Relaxed structures: amorphous SiO2/HfO2 with an oxide layer of 75% W and 25% Th

Each slab has the added oxide between SiO2 below and HfO2 above. Learned potentials melted, quenched and relaxed it. DFT then relaxed only its middle, for up to 12 steps.

A slab (Hf24O118Si24Th2W6), relaxed in r2SCAN:
174
Lattice="10.5 0 0 0 10.5 0 0 0 31" pbc="T T F"
O 3.967 4.629 5.387
O 3.258 1.998 5.622
O 1.226 3.705 5.678
O 4.621 7.228 5.72
Si 2.859 3.557 5.982
O 6.643 5.344 6.05
Si 5.016 5.669 6.134
O 9.304 4.615 6.43
O 6.356 9.007 6.384
O 3.869 9.921 6.439
O 9.648 1.973 6.45
O 8.404 7.239 6.488
O 8.76 9.915 6.611
Si 10.417 3.417 6.661
Si 4.815 8.59 6.654
Si 8.084 5.656 6.815
Si 3.644 0.997 6.869
Si 7.81 8.662 7.016
Si 8.967 0.831 7.399
O 5.014 1.647 7.457
O 2.965 3.715 7.593
O 4.716 5.544 7.712
O 2.458 1.23 8.011
O 7.546 1.38 7.957
O 0.539 3.223 8.179
O 4.599 8.04 8.183
O 8.011 5.58 8.443
O 2.336 6.853 8.367
Si 2.073 2.758 8.545
Si 6.07 1.26 8.604
Si 3.93 6.607 8.609
O 7.625 8.585 8.649
O 9.85 0.458 8.693
O 5.637 10.237 8.973
O 10.43 6.488 9.167
O 0.984 8.976 9.259
Si 1.218 7.394 9.406
Si 8.967 6.066 9.704
Si 6.525 9.11 9.784
O 6.056 2.249 9.86
Si 0.25 10.262 9.881
O 2.24 3.059 10.099
O 4.055 6.183 10.15
O 1.301 0.765 10.618
O 9.075 4.712 10.552
O 8.556 7.278 10.739
O 5.8 8.071 10.843
O 7.553 9.811 10.823
O 1.672 7.092 10.924
O 10.002 9.59 11.152
Si 1.448 2.243 11.275
Si 6.181 2.455 11.449
Si 3.061 6.463 11.415
Si 8.657 8.771 11.418
O 10.415 2.686 11.56
O 4.987 3.483 11.827
Si 9.144 3.676 11.758
O 7.683 2.951 11.868
O 2.78 5.035 12.081
O 5.848 1.053 12.171
O 3.734 7.582 12.359
Si 5.342 7.791 12.431
O 2.487 2.499 12.522
Si 3.578 3.742 12.62
O 8.386 8.618 12.991
O 9.496 4.509 13.101
O 5.817 6.412 13.207
O 5.648 9.151 13.279
Si 5.786 0.245 13.555
O 4.109 4.197 14.076
O 4.397 0.697 14.32
O 7.024 0.673 14.511
O 9.541 6.893 14.536
Si 8.705 8.284 14.52
W 5.803 4.959 14.604
O 7.593 5.348 14.792
O 6.365 3.212 14.931
W 9.512 5.061 14.884
O 9.051 3.019 15.128
O 9.821 9.353 15.119
O 0.784 5.139 15.157
O 1.986 9.836 15.242
O 7.488 8.352 15.548
W 3.364 0.194 15.78
W 7.736 1.989 15.818
O 5.25 5.565 16.099
O 8.627 0.6 16.557
O 2.8 1.51 16.817
O 9.35 5.158 16.794
O 4.297 9.568 16.789
O 6.074 1.341 16.936
W 10.161 9.325 16.937
O 0.591 7.855 17.036
Hf 1.106 5.61 17.219
O 7.769 3.085 17.35
Th 6.549 9.307 17.342
O 1.333 3.713 17.369
O 2.957 6.015 17.473
O 0.653 0.107 17.613
O 5.732 7.4 17.818
O 5.226 3.864 18.117
O 8.83 8.866 18.144
Hf 1.338 2.02 18.307
Hf 4.657 5.881 18.349
W 6.131 2.353 18.534
Hf 8.916 4.53 18.727
O 0.103 5.816 19.048
O 10.175 3.015 19.174
O 4.815 1.46 19.345
O 7.334 1.068 19.359
O 7.849 6.179 19.575
O 2.54 2.339 19.718
O 7.267 3.555 19.684
O 6.535 8.883 19.732
O 3.676 7.099 19.809
Hf 8.377 8.14 20.16
O 0.34 0.893 20.282
O 10.481 8.312 20.342
O 4.957 4.998 20.489
Hf 4.668 8.745 20.68
O 2.981 9.961 20.828
Hf 0.224 2.89 21.12
O 9.437 4.591 21.095
Hf 0.222 6.268 21.119
Hf 3.686 1.297 21.17
O 1.659 4.757 21.195
Hf 7.202 0.874 21.353
Th 7.041 4.897 21.429
Hf 3.382 5.865 21.41
O 8.692 9.858 21.396
Hf 0.235 9.951 21.467
O 5.438 10.37 21.544
O 8.874 2.139 21.895
O 5.601 2.34 21.865
O 8.819 7.074 21.853
O 1.9 7.274 21.907
O 5.222 7.3 21.914
O 1.921 2.047 22.014
O 0.157 0.777 23.514
O 3.662 0.778 23.518
O 7.159 0.78 23.517
O 0.16 6.027 23.514
O 3.662 6.028 23.517
O 7.155 6.028 23.518
O 0.161 3.303 23.709
O 3.663 3.305 23.709
O 7.156 3.306 23.711
O 0.16 8.555 23.709
O 3.662 8.554 23.71
O 7.158 8.556 23.708
Hf 1.912 2.189 23.997
Hf 5.409 2.188 24.001
Hf 8.909 2.189 23.998
Hf 1.91 7.44 23.995
Hf 5.41 7.438 23.999
Hf 8.909 7.44 23.998
Hf 0.161 4.775 25.097
Hf 3.662 4.774 25.1
Hf 7.159 4.774 25.102
Hf 0.161 10.027 25.098
Hf 3.662 10.024 25.101
Hf 7.161 10.025 25.101
O 1.906 0.82 25.471
O 5.414 0.819 25.477
O 8.912 0.819 25.473
O 1.913 3.627 25.524
O 5.408 3.624 25.532
O 8.909 3.625 25.524
O 1.907 6.069 25.467
O 5.41 6.067 25.475
O 8.912 6.066 25.468
O 1.913 8.879 25.522
O 5.411 8.876 25.528
O 8.909 8.877 25.524

A slab (Hf24O118Si24Th2W6), relaxed in r2SCAN:
174
Lattice="10.5 0 0 0 10.5 0 0 0 31" pbc="T T F"
O 2.502 4.258 5.334
O 5.231 5.897 5.556
O 10.445 3.09 5.752
Si 3.899 4.96 5.983
O 7.493 2.953 6.178
O 7.966 6.501 6.213
Si 1.437 3.488 6.347
O 4.702 3.563 6.311
Si 9.06 3.06 6.693
Si 6.396 6.218 6.7
O 0.376 6.528 6.726
O 2.119 2.193 7.011
O 3.147 6.063 6.956
Si 6.14 3.351 7.06
Si 9.309 6.097 7.096
O 9.16 4.525 7.337
O 6.425 4.864 7.637
Si 1.668 5.991 7.646
O 5.918 7.503 7.556
O 9.197 1.808 7.726
O 1.319 4.409 7.707
O 5.834 2.175 8.13
O 5.696 10.062 8.294
O 3.481 0.656 8.376
O 9.209 6.753 8.544
Si 2.323 1.757 8.563
Si 6.169 8.598 8.715
Si 5.029 0.92 8.794
O 7.749 8.847 8.907
O 0.892 1.212 9.085
O 1.892 6.64 9.126
Si 9.854 1.72 9.209
Si 8.994 8.024 9.49
O 2.923 2.784 9.673
O 10.29 9.013 9.776
O 9.629 3.182 9.871
O 5.471 7.949 9.995
O 9.199 0.675 10.247
O 5.004 1.272 10.376
O 7.358 4.393 10.799
Si 1.913 6.501 10.796
Si 3.981 2.444 10.886
O 8.632 7.372 10.936
Si 10.24 10.174 10.988
Si 8.766 3.684 11.147
O 4.772 3.803 11.172
O 3.331 7.127 11.234
Si 4.911 7.37 11.378
O 1.754 5.024 11.491
O 0.73 7.313 11.574
O 0.973 0.52 11.65
Si 6.08 4.502 11.828
O 5.705 6.087 11.94
O 8.39 2.364 12.03
O 9.717 4.687 11.974
Si 9.729 7.71 12.068
O 3.2 1.845 12.163
O 9.697 9.336 12.273
O 5.184 8.651 12.369
Si 0.694 4.505 12.637
Si 1.72 1.515 12.713
O 0.958 2.929 12.909
O 6.309 0.768 13.163
O 6.459 3.736 13.199
O 9.275 7.091 13.463
W 7.519 1.95 13.624
O 0.632 5.371 14.038
W 5.547 9.245 14.064
O 1.847 0.761 14.158
O 3.549 5.558 14.22
O 8.77 0.862 14.254
O 8.857 3.457 14.437
O 7.265 9.189 14.491
O 4.349 0.05 14.679
Si 10.08 6.421 14.707
O 5.024 7.873 14.918
Si 2.848 0.167 15.287
O 6.852 2.425 15.441
W 4.308 4.892 15.606
O 6.204 5.095 15.645
O 8.906 5.69 15.604
O 3.757 3.212 15.718
W 7.843 4.213 15.683
O 10.438 7.622 15.697
O 2.35 9.245 15.817
Th 9.158 9.561 15.817
O 2.87 1.074 16.65
O 7.909 7.893 17.02
O 3.657 5.525 17.108
O 8.866 0.863 17.155
O 6.285 10.399 17.153
O 8.186 3.659 17.339
Si 2.807 8.566 17.277
Hf 7.031 1.666 17.442
O 1.899 7.244 17.388
O 4.404 8.315 17.373
W 3.553 2.324 17.806
O 5.281 2.817 17.786
O 10.498 5.354 17.865
O 9.986 9.226 17.897
Hf 6.3 8.546 17.953
Hf 9.714 7.193 18.148
O 2.356 3.57 18.155
Hf 1.911 5.628 18.539
O 2.413 9.558 18.471
Hf 9.313 0.187 19.196
O 7.67 1.699 19.341
O 5.962 6.903 19.273
O 3.646 1.528 19.393
O 7.568 9.268 19.432
O 10.48 1.871 19.592
O 8.678 6.352 19.637
O 0.694 7.441 19.596
Th 9.51 3.969 19.709
O 3.356 5.969 19.909
O 0.902 5.006 20.335
Hf 2.039 8.992 20.341
O 0.28 10.006 20.427
O 4.065 8.526 20.52
O 7.456 4.039 20.625
W 4.764 6.834 20.606
O 5.898 0.31 21.308
O 8.676 0.34 21.277
Hf 7.332 2.075 21.37
Hf 7.33 9.398 21.418
Hf 0.584 1.263 21.492
Hf 3.972 1.356 21.51
Hf 7.574 5.969 21.505
Hf 0.204 6.6 21.455
O 2.419 0.054 21.551
O 5.512 5.505 21.578
O 2.197 2.496 21.864
O 9.323 2.603 21.896
O 9.316 5.207 21.93
O 1.857 7.717 21.929
O 6.085 7.85 21.856
O 8.937 7.864 21.874
O 5.48 2.691 21.96
O 0.398 1.365 23.571
O 3.895 1.365 23.571
O 7.397 1.368 23.57
O 0.399 6.616 23.573
O 3.897 6.616 23.574
O 7.4 6.617 23.573
O 0.404 3.893 23.768
O 3.902 3.892 23.767
O 7.403 3.894 23.765
O 0.402 9.141 23.767
O 3.901 9.141 23.767
O 7.402 9.143 23.764
Hf 2.152 2.777 24.057
Hf 5.652 2.778 24.055
Hf 9.152 2.779 24.055
Hf 2.151 8.028 24.059
Hf 5.651 8.029 24.056
Hf 9.151 8.029 24.057
Hf 0.402 0.114 25.155
Hf 3.902 0.114 25.155
Hf 7.403 0.115 25.154
Hf 0.404 5.364 25.157
Hf 3.904 5.362 25.157
Hf 7.404 5.363 25.157
O 2.148 1.407 25.53
O 5.649 1.408 25.526
O 9.149 1.408 25.526
O 2.149 6.657 25.532
O 5.65 6.658 25.529
O 9.152 6.658 25.53
O 2.155 4.215 25.582
O 5.655 4.217 25.581
O 9.153 4.217 25.581
O 2.153 9.466 25.581
O 5.654 9.467 25.58
O 9.152 9.467 25.581

A slab (Hf24O118Si24Th2W6), relaxed in r2SCAN:
174
Lattice="10.5 0 0 0 10.5 0 0 0 30" pbc="T T F"
O 4.016 4.548 5.101
O 1.372 5.433 5.22
O 9.2 5.596 5.172
O 5.059 8.904 5.181
O 6.581 5.103 5.306
O 3.246 7.139 5.28
O 7.426 7.683 5.346
O 7.062 10.428 5.418
O 5.934 2.507 5.464
O 8.515 2.015 5.567
O 2.529 9.743 5.559
O 0.161 3.307 5.74
Si 2.9 5.617 5.688
Si 5.436 4.038 5.772
Si 7.759 6.128 5.755
Si 6.535 8.962 5.847
O 0.315 0.647 5.87
Si 0.003 4.905 5.893
Si 3.629 8.592 5.852
Si 7.073 1.446 5.998
Si 9.963 1.967 6.27
Si 1.467 10.311 6.643
O 2.956 5.472 7.313
O 5.168 4.098 7.387
O 7.894 6.068 7.366
O 0.84 8.974 7.362
O 10.377 5.223 7.492
O 3.792 8.636 7.488
O 6.391 8.9 7.486
O 7.075 1.338 7.616
O 2.117 0.875 7.717
O 5.305 6.587 7.846
O 9.82 1.981 7.89
Si 4.356 5.309 8.111
O 4.625 1.343 8.196
Si 5.158 8.145 8.229
Si 9.157 5.873 8.345
Si 0.213 8.64 8.807
Si 3.147 1.291 8.868
Si 6.108 1.613 8.887
O 9.719 7.351 8.855
O 10.022 10.07 9.154
Si 9.91 1.173 9.284
O 2.85 2.791 9.459
O 6.568 3.051 9.511
O 8.701 4.825 9.491
O 4.163 5.203 9.713
O 5.038 8.433 9.784
O 1.475 8.46 9.817
O 2.862 0.242 10.066
O 6.075 0.574 10.142
O 0.574 1.946 10.104
O 8.653 1.309 10.265
Si 7.527 4.09 10.343
O 0.982 4.694 10.291
Si 1.574 3.166 10.388
O 6.571 5.29 10.819
Si 2.068 9.556 10.842
Si 4.988 5.321 11.13
Si 4.732 8.319 11.353
O 8.164 3.341 11.644
Si 5.969 0.416 11.753
Si 8.576 1.781 11.821
O 4.738 6.791 11.787
O 3.288 8.982 11.772
O 0.83 9.997 11.776
O 1.844 3.296 12.008
W 0.988 5.254 12.145
O 1.372 6.934 12.089
O 5.77 9.3 12.139
O 4.534 4.212 12.172
O 4.643 1.06 12.383
O 7.341 0.934 12.452
O 9.945 1.536 12.668
O 9.889 5.178 12.699
Si 0.571 0.409 13.103
O 2.109 0.81 13.52
Th 3.541 2.877 13.649
O 2.017 5.133 13.893
O 3.44 7.789 14.028
Hf 3.865 10.132 14.037
O 10.454 10.14 14.381
O 4.319 1.274 14.848
W 2.369 6.707 14.868
O 5.89 9.734 15.017
O 4.75 3.839 15.446
O 0.953 7.548 15.533
O 8.303 8.39 15.71
O 3.157 9.543 15.804
O 2.064 2.739 15.997
O 3.288 6.083 16.235
O 7.04 2.522 16.28
W 6.763 9.039 16.363
Th 10.216 9.524 16.418
O 5.862 7.51 16.569
O 10.011 1.887 16.673
W 5.404 3.058 16.9
O 8.082 10.479 17.069
O 1.56 0.343 17.328
O 4.612 1.49 17.295
O 6.437 5.011 17.268
W 1.185 2.214 17.387
Hf 3.646 10.109 17.572
Hf 8.243 1.874 17.84
Hf 4.65 6.223 17.84
O 8.816 6.998 18.027
O 4.208 4.154 18.08
O 3.595 8.015 18.102
O 5.839 9.589 18.093
O 1.08 3.836 18.311
O 8.72 4.089 18.283
W 7.693 5.696 18.514
O 6.493 2.788 18.638
O 2.586 2.023 18.912
O 10.088 9.226 18.909
O 6.232 6.689 19.134
O 9.881 1.828 19.206
O 2.871 9.886 19.457
O 3.378 5.99 19.571
Hf 2.756 4.07 19.682
O 7.632 0.61 19.845
O 0.389 5.76 19.821
Hf 9.813 7.385 20.01
Hf 2.933 7.93 20.04
Hf 9.909 3.989 20.069
Hf 6.312 9.424 20.105
O 8.394 5.7 20.238
Hf 9.796 0.11 20.339
O 5.063 0.517 20.442
Hf 6.301 2.151 20.438
Hf 2.916 1.008 20.621
O 4.328 2.988 20.735
O 8.172 8.603 20.74
O 8.104 3.076 20.849
O 1.212 3.332 20.841
O 1.044 8.173 20.813
O 4.701 8.363 20.817
O 1.039 0.629 20.952
O 2.847 4.573 22.427
O 6.349 4.574 22.426
O 9.847 4.573 22.425
O 2.846 9.825 22.438
O 6.349 9.824 22.436
O 9.845 9.824 22.441
O 2.847 2.044 22.625
O 6.344 2.045 22.627
O 9.845 2.045 22.627
O 2.847 7.299 22.631
O 6.346 7.297 22.63
O 9.847 7.298 22.631
Hf 1.097 3.159 22.908
Hf 4.596 3.158 22.91
Hf 8.095 3.16 22.908
Hf 1.097 8.412 22.923
Hf 4.597 8.411 22.921
Hf 8.096 8.412 22.922
Hf 2.846 0.575 24.02
Hf 6.346 0.573 24.02
Hf 9.845 0.577 24.022
Hf 2.846 5.82 24.013
Hf 6.346 5.82 24.013
Hf 9.846 5.819 24.013
O 1.096 1.721 24.437
O 4.594 1.718 24.441
O 8.094 1.72 24.439
O 1.096 4.524 24.383
O 4.597 4.524 24.383
O 8.099 4.525 24.383
O 1.096 6.965 24.442
O 4.595 6.964 24.443
O 8.094 6.965 24.441
O 1.097 9.779 24.398
O 4.6 9.777 24.395
O 8.094 9.778 24.397

A slab (Hf24O118Si24Th2W6), relaxed in r2SCAN:
174
Lattice="10.5 0 0 0 10.5 0 0 0 31" pbc="T T F"
O 4.233 2.712 5.448
O 6.726 3.791 5.378
O 1.91 1.123 5.838
O 9.252 4.657 5.874
O 4.84 5.424 6.042
Si 5.255 3.833 6.063
O 0.233 6.815 6.191
O 0.331 9.541 6.213
Si 3.357 1.663 6.364
Si 7.985 3.82 6.406
O 4.16 0.255 6.592
O 8.288 2.269 6.725
O 8.543 8.26 6.667
Si 10.364 5.351 6.83
Si 10.164 8.204 6.826
Si 1.011 0.326 6.939
O 1.026 4.237 6.973
O 6.202 9.382 7.066
O 4.175 7.852 7.198
Si 4.406 6.244 7.408
Si 4.647 9.438 7.445
O 10.489 1.35 7.645
O 2.946 2.609 7.645
O 5.408 3.419 7.66
Si 7.622 9.087 7.72
O 7.623 4.59 7.796
O 3.037 5.492 7.799
Si 8.918 1.454 7.963
Si 2.288 4.052 7.974
O 8.337 10.475 8.057
O 1.908 10.267 8.163
O 9.9 5.67 8.362
O 10.433 8.205 8.441
Si 6.268 4.406 8.649
O 5.475 5.844 8.616
O 4.267 9.809 8.986
O 7.386 8.302 9.105
O 8.599 2.178 9.36
Si 10.288 6.881 9.368
Si 2.8 10.249 9.51
O 2.163 4.181 9.631
O 1.241 6.605 10.002
O 5.984 1.408 10.056
O 6.671 3.855 10.095
O 3.197 1.197 10.151
Si 7.296 2.367 10.322
O 9.113 6.979 10.486
Si 2.305 5.526 10.579
Si 7.663 7.754 10.599
O 2.177 9.299 10.643
O 3.785 6.234 10.782
Si 4.588 1.539 10.888
O 6.447 6.773 11.121
O 4.458 2.983 11.631
O 7.827 9.003 11.586
Si 4.937 6.942 11.725
O 7.798 2.116 11.823
O 4.733 8.549 11.853
O 1.829 5.212 12.108
Si 1.621 9.24 12.185
O 4.676 0.669 12.291
O 0.358 10.207 12.276
O 1.097 7.739 12.596
Si 4.428 9.662 12.998
Si 1.292 6.261 13.232
O 2.819 9.605 13.22
Th 8.894 9.995 13.194
O 2.295 2.41 13.269
O 4.77 6.365 13.253
Si 7.611 2.531 13.4
W 3.957 2.641 13.461
O 8.978 3.37 13.7
O 6.275 3.335 13.758
O 10.393 5.701 13.817
O 7.553 1.091 14.135
O 5.336 9.587 14.296
O 2.396 6.344 14.435
O 8.174 8.24 14.449
O 4.027 4.217 14.498
Si 3.93 5.883 14.561
O 4.354 1.529 14.769
O 7.19 5.841 15.044
W 9.641 4.482 15.089
O 10.142 10.285 15.184
O 0.471 3.685 15.744
Hf 6.101 4.159 15.742
Hf 5.871 0.433 15.802
W 8.023 7.225 15.914
O 4.647 6.009 16.007
O 8.174 3.867 16.084
O 9.463 6.048 16.237
O 6.339 2.265 16.462
O 7.516 10.05 16.544
W 9.35 10.347 16.777
O 9.023 1.598 17.009
O 9.271 8.325 16.972
O 6.799 7.344 17.229
O 4.708 0.03 17.301
O 6.028 4.424 17.71
Hf 7.936 2.969 18.051
O 1.686 7.45 18.127
Hf 5.166 6.337 18.164
O 10.496 10.279 18.157
O 9.077 4.475 18.64
O 4.36 2.245 18.809
O 4.29 7.998 18.805
O 2.779 10.084 18.928
Th 9.933 7.267 19.018
W 4.474 0.481 19.128
O 3.788 5.293 19.26
W 2.534 8.307 19.407
O 9.08 1.982 19.649
O 6.712 2.58 19.622
O 5.981 10.158 19.651
O 0.949 5.42 19.773
O 6.293 5.732 19.77
O 1.071 2.129 19.853
Hf 5.174 3.871 19.932
O 8.728 9.12 19.866
Hf 10.28 3.737 20.137
Hf 10.267 0.229 20.238
O 0.84 8.811 20.17
O 9.133 6.527 20.836
O 3.8 0.771 20.856
O 2.831 7.316 20.939
Hf 2.465 5.328 21.032
O 3.611 3.655 21.204
Hf 7.281 9.445 21.271
Hf 2.32 2.004 21.414
Hf 7.694 2.151 21.39
Hf 7.475 5.721 21.414
O 8.795 3.91 21.474
O 8.794 0.415 21.609
O 0.983 0.539 21.838
O 1.11 3.901 21.817
O 6.23 3.957 21.765
O 6.582 7.568 21.799
O 6.327 0.629 21.898
O 2.234 2.249 23.479
O 7.484 2.251 23.478
O 2.232 5.739 23.48
O 7.483 5.742 23.48
O 2.23 9.24 23.476
O 7.48 9.245 23.474
O 4.956 2.242 23.678
O 10.205 2.243 23.672
O 4.954 5.739 23.679
O 10.204 5.742 23.676
O 4.952 9.238 23.672
O 10.203 9.243 23.666
Hf 0.818 0.493 23.958
Hf 6.066 0.489 23.96
Hf 0.821 3.992 23.962
Hf 6.071 3.991 23.966
Hf 0.817 7.492 23.959
Hf 6.066 7.489 23.962
Hf 3.482 2.239 25.066
Hf 8.732 2.241 25.062
Hf 3.48 5.737 25.067
Hf 8.732 5.742 25.065
Hf 3.479 9.236 25.063
Hf 8.731 9.242 25.058
O 2.184 0.493 25.432
O 7.435 0.495 25.431
O 2.187 3.992 25.44
O 7.438 3.995 25.441
O 2.183 7.489 25.435
O 7.436 7.496 25.433
O 4.624 0.484 25.485
O 9.876 0.489 25.483
O 4.63 3.987 25.492
O 9.88 3.99 25.486
O 4.625 7.489 25.49
O 9.876 7.495 25.484

A slab (Hf24O118Si24Th2W6), relaxed in r2SCAN:
174
Lattice="10.5 0 0 0 10.5 0 0 0 31" pbc="T T F"
O 2.177 1.953 5.188
O 4.917 3.121 5.45
O 10.025 1.533 5.606
O 7.594 2.522 5.702
O 1.139 9.95 5.708
O 7.888 10.375 5.835
Si 1.027 1.058 5.966
Si 3.613 2.255 5.961
O 4.228 0.771 6.135
O 7.317 7.693 6.232
Si 8.544 1.323 6.251
Si 6.32 3.353 6.287
O 6.665 4.953 6.295
O 0.892 7.412 6.447
O 9.104 5.886 6.568
O 3.289 8.769 6.586
O 0.946 4.78 6.789
Si 1.653 8.799 6.755
Si 7.343 9.203 6.835
Si 7.544 6.204 6.875
Si 0.102 6.146 7.097
Si 4.272 9.977 7.105
O 5.803 9.532 7.227
O 3.107 3.1 7.261
O 1.308 1.248 7.572
O 6.145 2.661 7.766
Si 2.081 4.221 7.796
O 8.712 1.345 7.896
O 8.376 9.32 8.115
O 3.034 5.487 8.152
O 1.35 9.315 8.297
O 3.615 0.023 8.49
O 7.179 6.339 8.454
Si 2.012 0.276 8.683
O 10.498 6.438 8.676
Si 8.544 0.18 9.019
O 1.494 3.756 9.227
O 4.77 6.94 9.257
Si 6.215 2.946 9.389
Si 3.329 6.313 9.495
Si 6.1 6.077 9.607
O 5.781 4.489 9.681
O 7.17 0.42 9.786
O 2.154 7.355 9.87
O 5.206 1.835 10.062
O 7.711 2.894 10.109
Si 0.623 6.823 10.109
O 9.651 10.363 10.142
O 1.726 0.857 10.193
Si 5.822 0.415 10.665
Si 1.884 4.39 10.687
O 3.289 5.199 10.685
O 5.42 9.316 10.675
O 10.195 7.874 10.818
O 0.718 5.472 11.028
O 6.542 6.748 11.006
O 10.179 2.43 11.073
Si 9.449 9.202 11.299
Si 1.16 1.81 11.4
Si 8.637 2.728 11.435
O 7.881 8.911 11.451
O 2.072 3.136 11.646
Si 6.397 8.291 11.553
O 5.837 0.721 12.253
O 8.34 4.071 12.332
O 8.252 1.536 12.46
O 10.045 9.637 12.699
O 1.295 1.194 12.904
O 5.95 8.222 13.081
Si 6.91 1.227 13.337
W 7.327 4.739 13.762
O 5.527 4.918 13.802
O 7.953 6.358 13.857
O 6.394 2.58 14.047
O 3.608 2.019 14.237
Si 2.074 1.515 14.306
O 7.318 0.06 14.372
O 4.341 9.862 14.638
Th 9.744 9.882 14.836
Hf 6.209 8.824 14.912
Hf 4.717 3.436 15.031
O 1.829 0.106 15.139
O 0.035 5.173 15.072
O 1.346 2.609 15.291
O 3.064 4.601 15.317
O 7.768 4.311 15.421
O 8.12 8.506 15.649
O 0.404 7.982 15.679
O 5.905 7.07 15.824
W 1.368 4.635 16.046
O 9.767 1.098 16.129
W 3.604 9.929 16.274
Th 8.353 6.394 16.444
O 2.953 8.302 16.811
O 5.248 9.462 16.941
O 5.245 3.23 16.967
O 3.085 0.91 17.131
Hf 0.855 1.468 17.128
O 1.51 6.108 17.105
O 0.72 3.617 17.424
W 0.862 8.046 17.448
O 0.793 9.832 17.577
Hf 4.931 7.246 17.65
O 9.767 7.555 17.974
O 6.805 6.618 18.132
O 3.913 5.649 18.174
O 8.743 4.986 18.28
O 6.699 1.705 18.792
W 5.444 2.958 18.833
O 0.002 1.862 18.882
O 3.761 2.371 19.12
O 1.727 7.706 19.258
Hf 9.995 3.866 19.416
O 6.163 4.526 19.427
O 4.753 7.9 19.472
Hf 2.675 5.987 19.671
O 1.163 4.816 19.826
W 7.486 5.993 19.879
O 8.285 7.604 19.905
O 1.752 10.399 20.128
O 5.146 10.469 20.342
O 8.759 10.478 20.351
O 8.766 5.115 20.733
Hf 6.933 0.818 20.764
Hf 0.041 1.005 20.777
Hf 3.348 0.981 20.75
O 9.024 2.625 20.803
O 5.466 2.501 20.885
O 1.709 2.308 21.056
Hf 1.643 8.536 21.332
Hf 5.091 8.579 21.31
O 6.481 6.503 21.358
O 3.234 6.796 21.436
Hf 8.912 8.694 21.491
O 10.499 7.179 21.567
O 6.945 9.358 21.698
O 3.384 9.502 21.823
O 0.101 9.713 21.882
O 3.487 4.244 22.391
O 0.015 4.256 22.496
O 7.097 1.596 22.631
O 6.977 4.182 22.566
O 3.583 1.674 22.658
O 10.394 1.724 22.723
Hf 1.726 3.257 22.882
Hf 5.222 3.255 22.858
Hf 8.761 3.262 22.86
O 1.701 7.68 23.28
O 5.203 7.679 23.274
O 8.715 7.676 23.279
Hf 3.473 6.146 23.477
Hf 6.978 6.143 23.477
Hf 10.473 6.142 23.479
O 5.211 10.252 23.945
O 1.722 5.157 23.976
O 5.223 5.16 23.974
O 8.721 5.153 23.984
O 8.706 10.246 23.959
O 1.706 10.25 23.957
Hf 10.452 0.849 24.504
Hf 3.453 0.851 24.494
Hf 6.954 0.851 24.505
O 1.712 2.187 24.659
O 5.21 2.187 24.661
O 8.713 2.183 24.677
Hf 1.709 8.582 25.085
Hf 5.21 8.587 25.08
Hf 8.712 8.579 25.087
O 3.462 7.332 25.218
O 6.963 7.334 25.215
O 10.463 7.328 25.224
O 3.465 9.773 25.797
O 6.952 9.772 25.805
O 10.458 9.769 25.805
